Relaxed crystal structures

Ba3PdO4 (I4/mmm), relaxed in r2SCAN+rVV10:
{"group": "I4/mmm", "cell": {"a": 6.373, "c": 7.025}, "sites": [["Ba", "2a", 0, 0, 0], ["Ba", "4d", 0, 0.5, 0.25], ["Pd", "2b", 0, 0, 0.5], ["O", "8h", 0.2745, 0.2745, 0]]}

Ca3PdO4 (Cmce), relaxed in r2SCAN+rVV10:
{"group": "Cmce", "cell": {"a": 8.978, "b": 6.815, "c": 6.82}, "sites": [["Pd", "4a", 0, 0, 0], ["Ca", "4b", 0.5, 0, 0], ["Ca", "8e", 0.25, 0.2516, 0.25], ["O", "8d", 0.2406, 0, 0], ["O", "8f", 0, 0.211, 0.2123]]}

Ba3NiO4 (I4/mmm), relaxed in r2SCAN+rVV10:
{"group": "I4/mmm", "cell": {"a": 6.209, "c": 7.059}, "sites": [["Ba", "2a", 0, 0, 0], ["Ba", "4d", 0, 0.5, 0.25], ["Ni", "2b", 0, 0, 0.5], ["O", "8h", 0.2851, 0.2851, 0]]}

Sr3NiO4 (I4/mmm), relaxed in r2SCAN+rVV10:
{"group": "I4/mmm", "cell": {"a": 5.947, "c": 6.594}, "sites": [["Sr", "2a", 0, 0, 0], ["Sr", "4d", 0, 0.5, 0.25], ["Ni", "2b", 0, 0, 0.5], ["O", "8h", 0.2777, 0.2777, 0]]}

Sr3NiO4 (Cmcm), relaxed in r2SCAN+rVV10:
{"group": "Cmcm", "cell": {"a": 8.42, "b": 6.641, "c": 8.293}, "sites": [["Sr", "4c", 0, 0.1631, 0.25], ["Sr", "8e", 0.2774, 0, 0], ["Ni", "4c", 0, 0.741, 0.25], ["O", "8f", 0, 0.246, 0.525], ["O", "8g", 0.2242, 0.7508, 0.25]]}

Sr3NiO4 (Pnma), relaxed in r2SCAN+rVV10:
{"group": "Pnma", "cell": {"a": 6.935, "b": 8.665, "c": 7.861}, "sites": [["Sr", "4c", 0.2176, 0.25, 0.0467], ["Sr", "8d", 0.0025, 0.531, 0.2593], ["Ni", "4c", 0.2784, 0.25, 0.5032], ["O", "4c", 0.2302, 0.25, 0.7392], ["O", "4c", 0.4141, 0.25, 0.2932], ["O", "8d", 0.2421, 0.5294, 0.0013]]}

Li3O(NO3) (P63/mmc), relaxed in r2SCAN+rVV10:
{"group": "P6_3/mmc", "cell": {"a": 5.741, "c": 5.617}, "sites": [["Li", "6h", 0.8726, 0.7452, 0.25], ["N", "2c", "1/3", "2/3", 0.25], ["O", "2a", 0, 0, 0], ["O", "6h", 0.4595, 0.919, 0.25]]}

Sr3PdO4 (Pnma), relaxed in r2SCAN+rVV10:
{"group": "Pnma", "cell": {"a": 6.971, "b": 8.901, "c": 7.981}, "sites": [["Sr", "4c", 0.2192, 0.25, 0.0479], ["Sr", "8d", 0.0068, 0.5312, 0.259], ["Pd", "4c", 0.2756, 0.25, 0.4994], ["O", "4c", 0.2139, 0.25, 0.7477], ["O", "4c", 0.4301, 0.25, 0.2785], ["O", "8d", 0.241, 0.5188, 0.0026]]}

Sr3PdO4 (Pbam), relaxed in r2SCAN:
{"group": "Pbam", "cell": {"a": 6.379, "b": 6.985, "c": 5.935}, "sites": [["Sr", "2a", 0, 0, 0], ["Sr", "4h", 0.133, 0.325, 0.5], ["Pd", "2c", 0, 0.5, 0], ["O", "8i", 0.1927, 0.6077, 0.2466]]}

Ba3PdO4 (Pnma), relaxed in r2SCAN+rVV10:
{"group": "Pnma", "cell": {"a": 7.142, "b": 8.879, "c": 9.002}, "sites": [["Ba", "4c", 0.1583, 0.25, 0.0222], ["Ba", "8d", 0.0248, 0.5089, 0.2806], ["Pd", "4c", 0.2377, 0.25, 0.5128], ["O", "4c", 0.2085, 0.25, 0.7402], ["O", "4c", 0.2994, 0.25, 0.2887], ["O", "8d", 0.2524, 0.5206, 0.0138]]}

Ba3PdO4 (Pmmm), relaxed in r2SCAN+rVV10:
{"group": "Pmmm", "cell": {"a": 3.841, "b": 4.06, "c": 9.342}, "sites": [["Pd", "1a", 0, 0, 0], ["Ba", "2t", 0.5, 0.5, 0.2066], ["Ba", "1c", 0, 0, 0.5], ["O", "1e", 0, 0.5, 0], ["O", "2q", 0, 0, 0.2196], ["O", "1h", 0.5, 0.5, 0.5]]}

Ba3PdO4 (Cmcm), relaxed in r2SCAN+rVV10:
{"group": "Cmcm", "cell": {"a": 3.889, "b": 39.192, "c": 4.002}, "sites": [["Pd", "4c", 0, 0.0287, 0.25], ["Ba", "4c", 0, 0.4263, 0.25], ["Ba", "4c", 0, 0.1458, 0.25], ["Ba", "4c", 0, 0.285, 0.25], ["O", "4c", 0, 0.9767, 0.25], ["O", "4c", 0, 0.08, 0.25], ["O", "4c", 0, 0.3552, 0.25], ["O", "4c", 0, 0.2155, 0.25]]}

Sr3NiO4 (Pmmm), relaxed in r2SCAN+rVV10:
{"group": "Pmmm", "cell": {"a": 3.58, "b": 3.746, "c": 8.766}, "sites": [["Ni", "1a", 0, 0, 0], ["Sr", "2t", 0.5, 0.5, 0.2069], ["Sr", "1c", 0, 0, 0.5], ["O", "1e", 0, 0.5, 0], ["O", "2q", 0, 0, 0.2169], ["O", "1h", 0.5, 0.5, 0.5]]}

Ba3PdO4 (Immm), relaxed in r2SCAN+rVV10:
{"group": "Immm", "cell": {"a": 3.787, "b": 6.203, "c": 12.275}, "sites": [["Ba", "2a", 0, 0, 0], ["Ba", "4j", 0.5, 0, 0.2879], ["Pd", "2c", 0.5, 0.5, 0], ["O", "8l", 0, 0.2376, 0.3821]]}
